Relaxed structures from a DFT study of Cu on Ru's site at the coherent twin boundary on (111) in Ru (Fm-3m)

They can include metastable forms and reference structures, such as a clean host or a free molecule. Learned potentials proposed many of the starting structures, and made any amorphous part.

A guest at one site (CuRu191), relaxed in r2SCAN:
192
Lattice="8.0305 -4.6364 0 0 9.2729 0 0 0 34.8831" pbc="T T T"
Ru 4.015 -2.318 0.041
Ru 6.682 -2.3 0.041
Cu 0 0 0.041
Ru 2.697 0 0.041
Ru 5.354 0 0.041
Ru 1.349 2.336 0.041
Ru 4.015 2.318 0.041
Ru 6.682 2.3 0.041
Ru 0 4.636 0.041
Ru 2.677 4.636 0.041
Ru 5.333 4.636 0.041
Ru 1.349 6.937 0.041
Ru 5.363 -3.096 2.222
Ru 1.348 -0.778 2.243
Ru 4.012 -0.772 2.235
Ru 6.693 -0.775 2.235
Ru 2.668 1.54 2.222
Ru 5.356 1.548 2.235
Ru 0 1.557 2.243
Ru 1.337 3.861 2.235
Ru 4.018 3.864 2.235
Ru 6.682 3.858 2.243
Ru 0 6.193 2.222
Ru 2.675 6.184 2.235
Ru 6.695 -3.865 4.397
Ru 2.667 -1.54 4.375
Ru 5.348 -1.542 4.4
Ru 1.335 0.771 4.397
Ru 4.021 0.776 4.4
Ru 6.692 0.766 4.4
Ru 0 3.079 4.375
Ru 2.683 3.094 4.4
Ru 5.364 3.097 4.375
Ru 1.338 5.402 4.4
Ru 4.01 5.413 4.4
Ru 0 7.731 4.397
Ru 4.022 -2.322 6.628
Ru 6.69 -2.319 6.622
Ru 0 0 6.626
Ru 2.677 0.003 6.622
Ru 5.354 0 6.614
Ru 1.341 2.317 6.622
Ru 4.009 2.315 6.628
Ru 6.694 2.317 6.622
Ru 0 4.644 6.628
Ru 2.677 4.636 6.614
Ru 5.354 4.639 6.622
Ru 1.336 6.953 6.622
Ru 5.354 -3.091 8.758
Ru 1.338 -0.773 8.761
Ru 4.016 -0.773 8.761
Ru 6.692 -0.772 8.761
Ru 0 1.546 8.761
Ru 2.677 1.546 8.758
Ru 5.353 1.545 8.761
Ru 1.338 3.864 8.761
Ru 4.015 3.864 8.761
Ru 6.692 3.864 8.761
Ru 0 6.182 8.758
Ru 2.677 6.182 8.761
Ru 4.015 -2.318 10.899
Ru 6.692 -2.317 10.897
Ru 0 0 10.898
Ru 2.677 -0.001 10.897
Ru 5.354 0 10.897
Ru 1.338 2.319 10.897
Ru 4.016 2.319 10.899
Ru 6.691 2.318 10.897
Ru 0 4.636 10.899
Ru 2.677 4.636 10.897
Ru 5.353 4.636 10.897
Ru 1.339 6.954 10.897
Ru 6.692 -3.864 13.125
Ru 2.677 -1.545 13.123
Ru 5.353 -1.546 13.125
Ru 1.339 0.773 13.125
Ru 4.015 0.773 13.125
Ru 6.693 0.773 13.125
Ru 0 3.091 13.123
Ru 2.677 3.091 13.125
Ru 5.354 3.091 13.123
Ru 1.338 5.409 13.125
Ru 4.015 5.41 13.125
Ru 0 7.727 13.125
Ru 5.354 -3.091 15.29
Ru 1.338 -0.773 15.291
Ru 4.015 -0.773 15.291
Ru 6.692 -0.773 15.291
Ru 0 1.545 15.291
Ru 2.677 1.545 15.29
Ru 5.354 1.546 15.291
Ru 1.338 3.864 15.291
Ru 4.015 3.864 15.291
Ru 6.692 3.864 15.291
Ru 0 6.182 15.29
Ru 2.677 6.182 15.291
Ru 4.015 -2.318 17.482
Ru 6.692 -2.318 17.482
Ru 0 0 17.482
Ru 2.677 0 17.482
Ru 5.354 0 17.482
Ru 1.338 2.318 17.482
Ru 4.015 2.318 17.482
Ru 6.692 2.318 17.482
Ru 0 4.636 17.482
Ru 2.677 4.636 17.482
Ru 5.354 4.636 17.482
Ru 1.338 6.955 17.482
Ru 6.692 -3.864 19.674
Ru 2.677 -1.545 19.675
Ru 5.354 -1.546 19.674
Ru 1.338 0.773 19.674
Ru 4.015 0.773 19.674
Ru 6.692 0.773 19.674
Ru 0 3.091 19.675
Ru 2.677 3.091 19.674
Ru 5.354 3.091 19.675
Ru 1.338 5.409 19.674
Ru 4.015 5.409 19.674
Ru 0 7.728 19.674
Ru 5.354 -3.091 21.841
Ru 1.339 -0.773 21.84
Ru 4.015 -0.773 21.84
Ru 6.693 -0.773 21.84
Ru 0 1.546 21.84
Ru 2.677 1.545 21.841
Ru 5.353 1.546 21.84
Ru 1.338 3.864 21.84
Ru 4.015 3.863 21.84
Ru 6.692 3.864 21.84
Ru 0 6.182 21.841
Ru 2.677 6.182 21.84
Ru 4.016 -2.319 24.066
Ru 6.691 -2.318 24.067
Ru 0 0 24.067
Ru 2.677 0.001 24.067
Ru 5.354 0 24.068
Ru 1.339 2.318 24.067
Ru 4.015 2.318 24.066
Ru 6.692 2.317 24.067
Ru 0 4.637 24.066
Ru 2.677 4.636 24.068
Ru 5.353 4.637 24.067
Ru 1.338 6.954 24.067
Ru 6.692 -3.864 26.204
Ru 2.677 -1.546 26.207
Ru 5.353 -1.545 26.204
Ru 1.338 0.773 26.204
Ru 4.016 0.773 26.204
Ru 6.692 0.772 26.204
Ru 0 3.091 26.207
Ru 2.677 3.091 26.204
Ru 5.354 3.091 26.207
Ru 1.338 5.409 26.204
Ru 4.015 5.409 26.204
Ru 0 7.727 26.204
Ru 4.009 -2.315 28.337
Ru 6.694 -2.317 28.343
Ru 0 0 28.339
Ru 2.677 -0.003 28.343
Ru 1.336 2.32 28.343
Ru 4.022 2.322 28.337
Ru 6.69 2.319 28.343
Ru 0 4.629 28.337
Ru 5.354 4.634 28.343
Ru 1.341 6.956 28.343
Ru 5.354 0 28.351
Ru 2.677 4.636 28.351
Ru 5.364 -3.097 30.59
Ru 1.335 -0.771 30.568
Ru 4.021 -0.776 30.564
Ru 6.692 -0.766 30.564
Ru 0 1.542 30.568
Ru 2.667 1.54 30.59
Ru 5.348 1.542 30.564
Ru 1.338 3.87 30.564
Ru 4.01 3.86 30.564
Ru 6.695 3.865 30.568
Ru 0 6.194 30.59
Ru 2.683 6.179 30.564
Ru 6.682 -3.858 32.722
Ru 2.668 -1.54 32.743
Ru 5.356 -1.548 32.73
Ru 1.348 0.778 32.722
Ru 4.012 0.772 32.73
Ru 6.693 0.775 32.73
Ru 0 3.08 32.743
Ru 2.675 3.089 32.73
Ru 5.363 3.096 32.743
Ru 1.337 5.412 32.73
Ru 4.018 5.409 32.73
Ru 0 7.716 32.722
